Relaxed structures: Tl3TiOF5

In Tl3TiOF5, one Ti atom in 4 was replaced by Zr, Nb or Sb. All runs used one cell of 40 atoms, in which the atoms and the lattice relaxed.

Tl3TiOF5 (P1), relaxed in HSE06:
40
Lattice="-6.131 3.777 -5.7656 6.0462 3.8899 -5.6795 -5.8695 -7.338 -5.6932" pbc="T T T"
Tl -2.849 -1.225 -13.897
O -4.389 0.94 -13.492
F -5.804 -1.385 -13.414
F -2.891 4.2 -13.428
Ti -5.871 0.442 -12.793
F -7.723 -0.176 -11.919
F -1.634 -0.119 -11.876
Tl -3.044 2.103 -11.493
F -5.107 -0.113 -11.132
F -2.194 5.473 -11.147
Tl -9.089 -1.573 -9.827
Tl -3.001 -1.516 -9.784
Tl -0.087 4.069 -9.799
F -4.083 2.603 -8.556
F -6.997 -2.983 -8.541
F -0.908 -2.926 -8.498
F 2.005 2.66 -8.513
Tl -2.807 -5.058 -8.175
Tl -5.982 0.471 -8.232
Tl 0.107 0.527 -8.189
O -4.347 -2.894 -7.769
O -1.433 2.692 -7.784
F -5.762 -5.219 -7.691
F -2.848 0.367 -7.706
Ti -5.829 -3.391 -7.071
Ti -2.915 2.195 -7.086
Ti 3.173 2.251 -7.042
F -6.277 -1.696 -6.269
F -3.364 3.89 -6.283
F -0.189 -1.639 -6.226
F -4.767 1.577 -6.211
F 1.322 1.633 -6.168
F 2.725 3.947 -6.24
Tl -3.001 -1.73 -5.77
Tl -0.088 3.856 -5.785
F -5.065 -3.946 -5.41
F -2.151 1.639 -5.424
Tl -0.045 0.236 -4.076
O -1.391 -1.141 -2.062
Tl -0.046 0.022 -0.062

Tl3TiOF5 (P1), relaxed in PBEsol:
40
Lattice="-5.9902 3.6942 -5.6164 5.9875 3.8143 -5.6107 -5.7427 -7.1385 -5.5128" pbc="T T T"
Tl -2.733 -1.184 -13.62
O -4.202 0.978 -13.204
F -5.583 -1.371 -13.055
F -2.713 4.076 -13.106
Ti -5.698 0.469 -12.488
F -7.513 -0.156 -11.606
F -1.524 -0.096 -11.603
Tl -2.919 2.096 -11.19
Tl -5.79 -3.35 -11.14
Tl 0.199 -3.29 -11.137
F -2.057 5.431 -10.858
F -4.927 -0.016 -10.807
Tl -0.03 3.993 -9.597
Tl -8.89 -1.514 -9.55
Tl -2.901 -1.454 -9.547
F -6.851 -2.939 -8.369
F -0.862 -2.879 -8.366
F -3.98 2.508 -8.419
F 2.009 2.568 -8.416
Tl -5.85 0.448 -8.059
Tl 0.139 0.508 -8.056
Tl -2.732 -4.938 -8.006
O -4.201 -2.777 -7.59
O -1.33 2.67 -7.641
F -2.711 0.321 -7.492
F -5.582 -5.125 -7.442
Ti -5.697 -3.285 -6.875
Ti -2.826 2.161 -6.925
Ti 3.163 2.221 -6.922
F -3.302 3.872 -6.178
F 2.687 3.932 -6.175
F -6.173 -1.574 -6.127
F -0.184 -1.514 -6.125
F -4.641 1.537 -6.043
F 1.348 1.597 -6.04
Tl -2.918 -1.658 -5.576
F -4.926 -3.77 -5.194
F -2.055 1.676 -5.244
Tl -0.029 0.238 -3.984
O -1.328 -1.084 -2.027

Tl3TiOF5 (P1), relaxed in r2SCAN:
40
Lattice="-6.0039 3.645 -5.6989 6.0151 3.7823 -5.6954 -5.7721 -7.1043 -5.6165" pbc="T T T"
Tl -2.729 -1.227 -13.85
O -4.224 0.953 -13.387
F -5.6 -1.406 -13.276
F -2.711 4.003 -13.316
Ti -5.713 0.431 -12.686
F -7.54 -0.213 -11.819
F -1.53 -0.144 -11.817
Tl -2.923 2.079 -11.364
Tl -5.812 -3.329 -11.324
Tl 0.198 -3.261 -11.322
F -4.952 -0.082 -11.008
F -2.063 5.327 -11.048
Tl 0.002 3.956 -9.762
Tl -8.896 -1.521 -9.724
Tl -2.886 -1.453 -9.722
F -6.88 -2.921 -8.477
F -0.87 -2.852 -8.476
F -3.991 2.488 -8.518
F 2.019 2.557 -8.516
Tl -2.734 -4.94 -8.153
Tl -5.855 0.4 -8.195
Tl 0.155 0.469 -8.193
O -4.23 -2.76 -7.69
O -1.341 2.649 -7.73
F -5.606 -5.12 -7.579
F -2.717 0.289 -7.619
Ti -5.718 -3.283 -6.989
Ti -2.829 2.126 -7.029
Ti 3.18 2.195 -7.028
F -3.319 3.828 -6.259
F 2.69 3.897 -6.257
F -6.208 -1.58 -6.218
F -0.199 -1.512 -6.217
F -4.656 1.482 -6.162
F 1.353 1.551 -6.16
Tl -2.929 -1.634 -5.667
F -2.069 1.613 -5.351
F -4.958 -3.796 -5.31
Tl -0.003 0.243 -4.065
O -1.346 -1.065 -2.033

Tl3TiOF5 (P1), relaxed in PBE0:
40
Lattice="-6.1202 3.7671 -5.7603 6.0424 3.8848 -5.6782 -5.8637 -7.3249 -5.6872" pbc="T T T"
Tl -2.839 -1.225 -13.889
O -4.38 0.94 -13.483
F -5.792 -1.388 -13.403
F -2.879 4.188 -13.419
Ti -5.86 0.44 -12.783
F -7.709 -0.18 -11.907
F -1.628 -0.122 -11.866
Tl -3.036 2.101 -11.484
F -5.095 -0.113 -11.122
F -2.182 5.462 -11.138
Tl -9.073 -1.571 -9.821
Tl -2.992 -1.512 -9.78
Tl -0.079 4.063 -9.796
F -6.992 -2.98 -8.533
F -0.911 -2.921 -8.492
F -4.08 2.595 -8.549
F 2.002 2.654 -8.508
Tl -2.8 -5.051 -8.17
Tl -5.969 0.465 -8.227
Tl 0.112 0.524 -8.186
O -4.341 -2.886 -7.764
O -1.429 2.689 -7.78
F -5.753 -5.214 -7.683
F -2.84 0.362 -7.699
Ti -5.821 -3.386 -7.064
Ti -2.909 2.189 -7.08
Ti 3.172 2.248 -7.039
F -6.273 -1.691 -6.263
F -3.36 3.885 -6.279
F -0.192 -1.632 -6.222
F -4.758 1.569 -6.204
F 1.323 1.628 -6.163
F 2.721 3.943 -6.238
Tl -2.997 -1.725 -5.765
Tl -0.084 3.85 -5.781
F -5.056 -3.939 -5.403
F -2.144 1.636 -5.419
Tl -0.04 0.237 -4.077
O -1.39 -1.137 -2.06
Tl -0.045 0.024 -0.061

Zr substituting for Ti in Tl3TiOF5 (P1), 1 in 4, relaxed in HSE06:
40
Lattice="-6.1943 3.8113 -5.781 6.1063 3.9274 -5.6896 -5.9321 -7.4076 -5.7087" pbc="T T T"
Tl -2.904 -1.206 -13.893
O -4.492 0.951 -13.515
F -2.879 4.262 -13.519
F -5.88 -1.383 -13.372
Ti -5.966 0.459 -12.805
F -7.848 -0.169 -11.935
F -1.666 -0.158 -11.839
Tl -3.065 2.131 -11.595
Tl 0.017 -3.407 -11.439
F -2.174 5.511 -11.219
F -5.206 -0.049 -11.123
Tl -9.19 -1.604 -9.902
Tl -3.095 -1.505 -9.828
Tl -0.13 4.081 -9.687
F -4.072 2.606 -8.783
F -7.123 -2.977 -8.47
F -0.948 -2.987 -8.51
F 2.072 2.71 -8.531
Tl -2.855 -5.009 -8.235
Tl -6.155 0.409 -8.249
Tl 0.186 0.56 -8.227
O -4.44 -2.957 -7.766
O -1.232 2.75 -7.8
F -5.901 -5.266 -7.729
F -2.801 0.275 -7.736
Ti -5.918 -3.455 -7.056
Zr -2.948 2.228 -7.119
Ti 3.249 2.271 -7.081
F -3.454 4.065 -6.362
F -4.846 1.639 -6.306
F 2.839 3.968 -6.258
F -6.32 -1.787 -6.19
F -0.254 -1.658 -6.248
F 1.425 1.644 -6.196
Tl -3.063 -1.802 -5.777
Tl 0.012 3.838 -5.816
F -5.126 -4.085 -5.431
F -2.171 1.714 -5.303
Tl -0.047 0.215 -4.084
O -1.371 -1.17 -2.101

Zr substituting for Ti in Tl3TiOF5 (P1), 1 in 4, relaxed in PBEsol:
40
Lattice="-6.0511 3.7142 -5.6354 6.0506 3.8421 -5.6273 -5.8074 -7.201 -5.5406" pbc="T T T"
Tl -2.788 -1.178 -13.624
O -4.295 0.984 -13.253
F -2.68 4.104 -13.155
F -5.655 -1.376 -13.079
Ti -5.783 0.468 -12.526
F -7.609 -0.18 -11.65
F -1.529 -0.117 -11.626
Tl -2.935 2.086 -11.285
Tl 0.099 -3.266 -11.172
F -2.035 5.494 -10.905
F -5.002 -0.01 -10.847
Tl -9.019 -1.542 -9.582
Tl -2.987 -1.485 -9.586
Tl -0.042 3.987 -9.544
F -4.003 2.5 -8.61
F -6.956 -2.943 -8.372
F -0.899 -2.913 -8.386
F 2.076 2.567 -8.44
Tl -2.774 -4.915 -8.068
Tl -6.001 0.393 -8.113
Tl 0.218 0.525 -8.072
O -1.159 2.696 -7.652
O -4.278 -2.82 -7.635
F -5.684 -5.158 -7.496
F -2.698 0.21 -7.524
Ti 3.237 2.233 -6.951
Ti -5.776 -3.324 -6.91
Zr -2.87 2.168 -6.944
F -3.395 4.008 -6.211
F 2.765 3.953 -6.216
F -6.227 -1.618 -6.143
F -0.227 -1.55 -6.135
F -4.757 1.571 -6.115
F 1.447 1.595 -6.054
Tl 0.047 3.791 -5.666
Tl -2.969 -1.758 -5.59
F -4.983 -3.83 -5.243
F -2.092 1.691 -5.124
Tl -0.033 0.23 -3.997
O -1.32 -1.102 -2.053

Zr substituting for Ti in Tl3TiOF5 (P1), 1 in 4, relaxed in r2SCAN:
40
Lattice="-6.0854 3.6189 -5.7462 6.0694 3.787 -5.6928 -5.878 -7.1528 -5.6992" pbc="T T T"
Tl -2.821 -1.271 -13.856
O -4.363 0.933 -13.494
F -2.794 3.992 -13.544
F -5.699 -1.434 -13.341
Ti -5.847 0.412 -12.786
F -7.696 -0.27 -11.954
F -1.56 -0.238 -11.824
Tl -2.98 2.079 -11.528
Tl 0.025 -3.232 -11.399
F -2.094 5.134 -11.201
F -5.097 -0.07 -11.093
Tl -9.035 -1.657 -9.864
Tl -3.033 -1.449 -9.78
Tl -0.048 3.945 -9.7
F -4.028 2.349 -8.791
F -0.924 -2.86 -8.541
F 2.043 2.666 -8.492
F -7.02 -2.897 -8.448
Tl -2.813 -4.87 -8.292
Tl -6.048 0.286 -8.26
Tl 0.203 0.468 -8.264
O -1.202 2.672 -7.763
F -5.755 -5.16 -7.707
O -4.332 -2.816 -7.724
F -2.662 0.134 -7.613
Zr -2.907 2.109 -7.088
Ti 3.227 2.17 -7.07
Ti -5.823 -3.352 -7.024
F -3.528 3.956 -6.431
F -0.286 -1.516 -6.275
F -4.797 1.463 -6.286
F -6.261 -1.682 -6.17
F 1.414 1.498 -6.207
F 2.814 3.834 -6.175
Tl 0.034 3.72 -5.774
Tl -3.011 -1.757 -5.679
F -5.027 -3.971 -5.394
F -2.159 1.715 -5.226
Tl -0.034 0.21 -4.091
O -1.351 -1.091 -2.078

Zr substituting for Ti in Tl3TiOF5 (P1), 1 in 4, relaxed in PBE0:
40
Lattice="-6.1847 3.7918 -5.7855 6.1037 3.9199 -5.6931 -5.9341 -7.3938 -5.7171" pbc="T T T"
Tl -2.901 -1.207 -13.91
O -4.492 0.939 -13.522
F -2.852 4.236 -13.515
F -5.878 -1.398 -13.382
Ti -5.963 0.444 -12.811
F -7.844 -0.187 -11.941
F -1.669 -0.166 -11.851
Tl -3.065 2.121 -11.604
Tl 0.015 -3.41 -11.453
F -2.162 5.518 -11.225
F -5.201 -0.07 -11.132
Tl -9.191 -1.607 -9.913
Tl -3.085 -1.511 -9.847
Tl -0.124 4.064 -9.688
F -4.062 2.607 -8.788
F 2.074 2.684 -8.55
F -7.127 -2.977 -8.476
F -0.958 -2.982 -8.508
Tl -6.144 0.386 -8.259
Tl -2.855 -5.002 -8.241
Tl 0.193 0.551 -8.225
O -4.444 -2.953 -7.776
F -2.797 0.266 -7.759
O -1.223 2.739 -7.804
F -5.9 -5.264 -7.732
Ti -5.919 -3.452 -7.063
Zr -2.94 2.215 -7.127
Ti 3.25 2.27 -7.092
F -3.443 4.047 -6.355
F -4.84 1.624 -6.321
F 2.822 3.973 -6.289
F -6.326 -1.782 -6.203
F -0.261 -1.656 -6.244
F 1.432 1.639 -6.207
Tl -3.065 -1.796 -5.79
Tl 0.016 3.828 -5.815
F -5.126 -4.075 -5.437
F -2.168 1.685 -5.317
Tl -0.05 0.213 -4.081
O -1.369 -1.159 -2.107

Nb substituting for Ti in Tl3TiOF5 (P1), 1 in 4, spin-polarized, relaxed in HSE06:
40
Lattice="-6.1775 3.7884 -5.7545 6.087 3.8945 -5.6606 -5.9099 -7.3755 -5.7024" pbc="T T T"
Tl -2.867 -1.246 -13.839
O -4.436 0.919 -13.498
F -3.008 4.217 -13.502
F -5.867 -1.392 -13.408
Ti -5.92 0.435 -12.798
F -7.792 -0.177 -11.933
F -1.618 -0.166 -11.82
Tl -3.058 2.109 -11.506
Tl 0.04 -3.341 -11.429
F -2.233 5.288 -11.162
F -5.175 -0.12 -11.128
Tl -9.112 -1.644 -9.886
Tl -0.054 4.096 -9.769
Tl -3.065 -1.485 -9.716
F -4.195 2.453 -8.724
F -7.034 -2.985 -8.493
F -0.908 -2.922 -8.515
F 2.011 2.758 -8.412
Tl -6.101 0.464 -8.261
Tl -2.832 -5.05 -8.226
Tl 0.173 0.471 -8.204
O -1.398 2.759 -7.84
F -5.817 -5.243 -7.703
O -4.378 -2.922 -7.725
F -2.764 0.241 -7.624
Nb -2.945 2.23 -7.1
Ti -5.866 -3.425 -7.037
Ti 3.193 2.214 -7.006
F -3.545 4.067 -6.379
F -6.295 -1.752 -6.197
F -0.185 -1.653 -6.239
F -4.757 1.596 -6.216
F 1.319 1.608 -6.133
F 2.834 3.866 -6.083
Tl -0.012 3.852 -5.753
Tl -3.015 -1.794 -5.739
F -5.093 -4.044 -5.395
F -2.111 1.86 -5.26
Tl -0.064 0.233 -4.101
O -1.404 -1.198 -2.039

Nb substituting for Ti in Tl3TiOF5 (P1), 1 in 4, spin-polarized, relaxed in PBEsol:
40
Lattice="-6.0634 3.5464 -5.7258 6.0163 3.7551 -5.6069 -5.8955 -7.1524 -5.7337" pbc="T T T"
Tl -2.863 -1.325 -13.821
F -5.723 -1.531 -13.387
O -4.344 0.827 -13.397
F -2.845 3.863 -13.361
Ti -5.855 0.284 -12.736
F -7.691 -0.39 -11.928
F -1.601 -0.28 -11.83
Tl -5.9 -3.402 -11.394
Tl -0.076 -3.246 -11.381
Tl -3.025 1.936 -11.417
F -5.139 -0.302 -11.064
F -2.169 5.082 -11.047
Tl -9.054 -1.729 -9.826
Tl -3.043 -1.513 -9.695
Tl -0.036 3.878 -9.741
F -4.089 2.274 -8.695
F -6.939 -2.935 -8.552
F -0.916 -2.836 -8.507
F 1.989 2.562 -8.442
Tl -2.832 -4.938 -8.266
Tl -6.036 0.26 -8.28
Tl 0.197 0.366 -8.148
O -1.35 2.625 -7.766
F -5.691 -5.175 -7.732
O -4.294 -2.824 -7.729
F -2.717 0.141 -7.618
Ti -5.811 -3.361 -7.063
Nb -2.913 2.08 -7.062
Ti 3.141 2.131 -6.971
F -6.288 -1.676 -6.253
F -3.526 3.858 -6.314
F -0.278 -1.586 -6.188
F -4.725 1.406 -6.231
F 1.308 1.498 -6.116
F 2.697 3.814 -6.131
Tl -3.021 -1.807 -5.696
F -5.068 -3.934 -5.393
F -2.162 1.748 -5.223
Tl -0.118 0.198 -4.05
O -1.37 -1.1 -2.055

Nb substituting for Ti in Tl3TiOF5 (P1), 1 in 4, spin-polarized, relaxed in r2SCAN:
40
Lattice="-6.0652 3.6319 -5.6994 6.047 3.7651 -5.6613 -5.829 -7.1454 -5.6683" pbc="T T T"
Tl -2.78 -1.287 -13.792
F -2.881 3.982 -13.452
O -4.313 0.899 -13.424
F -5.711 -1.441 -13.311
Ti -5.805 0.393 -12.723
F -7.659 -0.249 -11.888
F -1.524 -0.246 -11.766
Tl -2.965 2.055 -11.42
Tl -5.791 -3.388 -11.339
Tl 0.075 -3.22 -11.338
F -2.119 5.034 -11.105
F -5.073 -0.136 -11.038
Tl -8.939 -1.656 -9.83
Tl -2.983 -1.421 -9.674
Tl 0.026 3.969 -9.741
F -4.093 2.278 -8.721
F -0.896 -2.826 -8.51
F -6.934 -2.917 -8.434
F 2.014 2.682 -8.403
Tl -2.787 -4.917 -8.264
Tl -5.991 0.335 -8.227
Tl 0.215 0.398 -8.211
O -1.306 2.697 -7.774
F -5.686 -5.156 -7.656
O -4.272 -2.805 -7.666
F -2.629 0.156 -7.544
Nb -2.871 2.153 -7.063
Ti -5.766 -3.342 -6.977
Ti 3.193 2.133 -6.999
F -3.554 3.98 -6.392
F -0.215 -1.539 -6.233
F -4.677 1.468 -6.205
F -6.219 -1.672 -6.135
F 1.345 1.508 -6.136
F 2.828 3.779 -6.06
Tl -2.958 -1.724 -5.653
F -4.986 -3.963 -5.337
F -2.088 1.886 -5.177
Tl -0.058 0.215 -4.072
O -1.353 -1.129 -2.032

Nb substituting for Ti in Tl3TiOF5 (P1), 1 in 4, spin-polarized, relaxed in PBE0:
40
Lattice="-6.1677 3.7864 -5.7486 6.0813 3.8916 -5.6594 -5.8998 -7.3674 -5.6946" pbc="T T T"
Tl -2.857 -1.242 -13.831
O -4.427 0.92 -13.487
F -2.997 4.213 -13.488
F -5.857 -1.391 -13.39
Ti -5.909 0.438 -12.785
F -7.779 -0.172 -11.918
F -1.613 -0.168 -11.808
Tl -3.048 2.108 -11.497
Tl 0.049 -3.336 -11.419
F -2.223 5.291 -11.152
F -5.162 -0.113 -11.114
Tl -9.095 -1.636 -9.878
Tl -0.052 4.096 -9.761
Tl -3.055 -1.482 -9.712
F -4.191 2.454 -8.717
F -7.029 -2.981 -8.479
F -0.909 -2.921 -8.507
F 2.008 2.752 -8.41
Tl -6.088 0.463 -8.252
Tl -2.824 -5.042 -8.219
Tl 0.178 0.473 -8.199
O -1.391 2.758 -7.837
F -5.81 -5.239 -7.697
O -4.372 -2.918 -7.72
F -2.76 0.24 -7.619
Nb -2.938 2.23 -7.096
Ti -5.856 -3.422 -7.028
Ti 3.192 2.214 -7.003
F -3.538 4.069 -6.375
F -6.283 -1.752 -6.183
F -0.185 -1.648 -6.236
F -4.748 1.597 -6.21
F 1.32 1.608 -6.129
F 2.83 3.867 -6.083
Tl -3.008 -1.786 -5.735
Tl -0.009 3.849 -5.747
F -5.08 -4.045 -5.389
F -2.101 1.861 -5.256
Tl -0.062 0.233 -4.098
O -1.401 -1.194 -2.039

Sb substituting for Ti in Tl3TiOF5 (P1), 1 in 4, spin-polarized, relaxed in HSE06:
40
Lattice="-6.2079 3.8234 -5.7979 6.091 3.9263 -5.6829 -5.9337 -7.4215 -5.7322" pbc="T T T"
Tl -2.933 -1.239 -13.91
O -4.516 0.952 -13.585
F -5.919 -1.377 -13.458
F -2.911 4.267 -13.502
Ti -5.994 0.462 -12.877
F -7.866 -0.159 -12.003
F -1.686 -0.143 -11.905
Tl -3.101 2.088 -11.612
Tl -0.028 -3.365 -11.478
F -5.233 -0.052 -11.199
F -2.194 5.504 -11.202
Tl -9.234 -1.597 -9.893
Tl -3.149 -1.532 -9.815
Tl -0.179 4.081 -9.752
F -4.067 2.646 -8.762
F -0.962 -2.987 -8.562
F -7.126 -2.977 -8.55
F 2.047 2.717 -8.482
Tl -2.865 -5.042 -8.251
Tl -6.186 0.445 -8.285
Tl 0.185 0.549 -8.22
F -5.901 -5.254 -7.784
O -4.447 -2.942 -7.82
F -2.786 0.219 -7.762
O -1.259 2.719 -7.784
Ti -5.932 -3.438 -7.12
Sb -2.963 2.196 -7.074
Ti 3.231 2.263 -7.046
F -6.35 -1.759 -6.277
F -0.26 -1.666 -6.296
F -3.391 4.07 -6.303
F -4.916 1.623 -6.225
F 1.407 1.643 -6.153
F 2.847 3.958 -6.211
Tl -3.068 -1.837 -5.787
Tl -0.015 3.876 -5.822
F -5.149 -4.051 -5.487
F -2.091 1.687 -5.257
Tl -0.01 0.217 -4.114
O -1.376 -1.18 -2.078

Sb substituting for Ti in Tl3TiOF5 (P1), 1 in 4, spin-polarized, relaxed in PBEsol:
40
Lattice="-6.0712 3.7006 -5.6786 6.0308 3.8442 -5.6162 -5.8412 -7.2216 -5.5989" pbc="T T T"
Tl -2.849 -1.209 -13.688
O -4.358 0.962 -13.346
F -5.711 -1.402 -13.19
F -2.731 4.103 -13.209
Ti -5.848 0.438 -12.627
F -7.67 -0.217 -11.761
F -1.594 -0.145 -11.691
Tl -3.003 2.05 -11.364
Tl -5.821 -3.415 -11.276
Tl 0.011 -3.212 -11.237
F -2.062 5.463 -10.953
F -5.074 -0.042 -10.945
Tl -9.064 -1.551 -9.653
Tl -3.058 -1.503 -9.63
Tl -0.109 3.979 -9.606
F -4.039 2.482 -8.677
F -6.995 -2.929 -8.429
F -0.939 -2.92 -8.446
F 2.048 2.607 -8.419
Tl -6.04 0.378 -8.182
Tl -2.82 -4.94 -8.121
Tl 0.23 0.503 -8.073
O -4.314 -2.837 -7.679
O -1.174 2.674 -7.67
F -5.738 -5.167 -7.6
F -2.686 0.145 -7.569
Ti -5.82 -3.341 -6.973
Sb -2.903 2.139 -6.952
Ti 3.22 2.24 -6.948
F -6.262 -1.644 -6.18
F -0.277 -1.569 -6.182
F -3.403 4.029 -6.187
F 2.777 3.957 -6.191
F -4.796 1.517 -6.093
F 1.432 1.609 -6.046
Tl -3.006 -1.792 -5.625
F -5.043 -3.896 -5.315
F -2.057 1.663 -5.119
Tl -0.025 0.207 -4.022
O -1.316 -1.107 -2.066

Sb substituting for Ti in Tl3TiOF5 (P1), 1 in 4, spin-polarized, relaxed in r2SCAN:
40
Lattice="-6.0948 3.6501 -5.7508 6.0513 3.7966 -5.6813 -5.8674 -7.1766 -5.7011" pbc="T T T"
Tl -2.854 -1.292 -13.842
O -4.393 0.942 -13.541
F -2.834 4.038 -13.523
F -5.767 -1.41 -13.411
Ti -5.882 0.429 -12.833
F -7.728 -0.237 -11.995
F -1.586 -0.216 -11.849
Tl -5.838 -3.404 -11.467
Tl -3.014 2.063 -11.545
Tl 0.005 -3.18 -11.393
F -2.091 5.126 -11.177
F -5.132 -0.067 -11.147
Tl -9.049 -1.622 -9.857
Tl -3.076 -1.432 -9.761
Tl -0.086 3.926 -9.729
F -3.984 2.364 -8.751
F -0.954 -2.844 -8.576
F -7.029 -2.906 -8.5
F 2.023 2.722 -8.406
Tl -2.823 -4.899 -8.32
Tl -6.068 0.33 -8.268
Tl 0.219 0.468 -8.234
O -4.34 -2.811 -7.755
F -5.766 -5.158 -7.748
O -1.212 2.654 -7.732
F -2.626 0.097 -7.595
Ti -5.835 -3.346 -7.067
Sb -2.905 2.095 -7.015
Ti 3.223 2.176 -7.02
F -3.477 3.997 -6.403
F -0.292 -1.529 -6.301
F -6.284 -1.669 -6.227
F -4.856 1.47 -6.205
F 1.408 1.518 -6.147
F 2.865 3.826 -6.083
Tl -3.019 -1.793 -5.68
F -5.048 -3.966 -5.434
F -2.041 1.754 -5.131
Tl 0.001 0.191 -4.099
O -1.341 -1.105 -2.055

Sb substituting for Ti in Tl3TiOF5 (P1), 1 in 4, spin-polarized, relaxed in PBE0:
40
Lattice="-6.1975 3.8125 -5.7965 6.0856 3.9202 -5.6834 -5.9282 -7.4093 -5.732" pbc="T T T"
Tl -2.925 -1.24 -13.912
O -4.51 0.949 -13.583
F -5.908 -1.383 -13.454
F -2.892 4.252 -13.489
Ti -5.986 0.456 -12.873
F -7.854 -0.167 -11.999
F -1.681 -0.149 -11.904
Tl -3.094 2.079 -11.609
Tl -0.026 -3.362 -11.477
F -5.222 -0.056 -11.197
F -2.184 5.515 -11.197
Tl -9.224 -1.596 -9.889
Tl -3.138 -1.533 -9.817
Tl -0.176 4.072 -9.748
F -4.059 2.647 -8.761
F -0.966 -2.985 -8.56
F -7.124 -2.972 -8.546
F 2.045 2.7 -8.491
Tl -6.174 0.434 -8.284
Tl -2.86 -5.037 -8.248
Tl 0.19 0.546 -8.215
F -5.894 -5.249 -7.786
O -4.442 -2.936 -7.823
F -2.779 0.214 -7.768
O -1.254 2.713 -7.78
Ti -5.925 -3.435 -7.12
Sb -2.958 2.189 -7.073
Ti 3.229 2.263 -7.05
F -6.343 -1.756 -6.274
F -0.265 -1.662 -6.294
F -3.384 4.06 -6.294
F -4.916 1.612 -6.227
F 1.41 1.641 -6.156
F 2.833 3.963 -6.229
Tl -3.065 -1.833 -5.788
Tl -0.013 3.87 -5.816
F -5.138 -4.048 -5.489
F -2.089 1.673 -5.26
Tl -0.009 0.214 -4.111
O -1.374 -1.172 -2.083
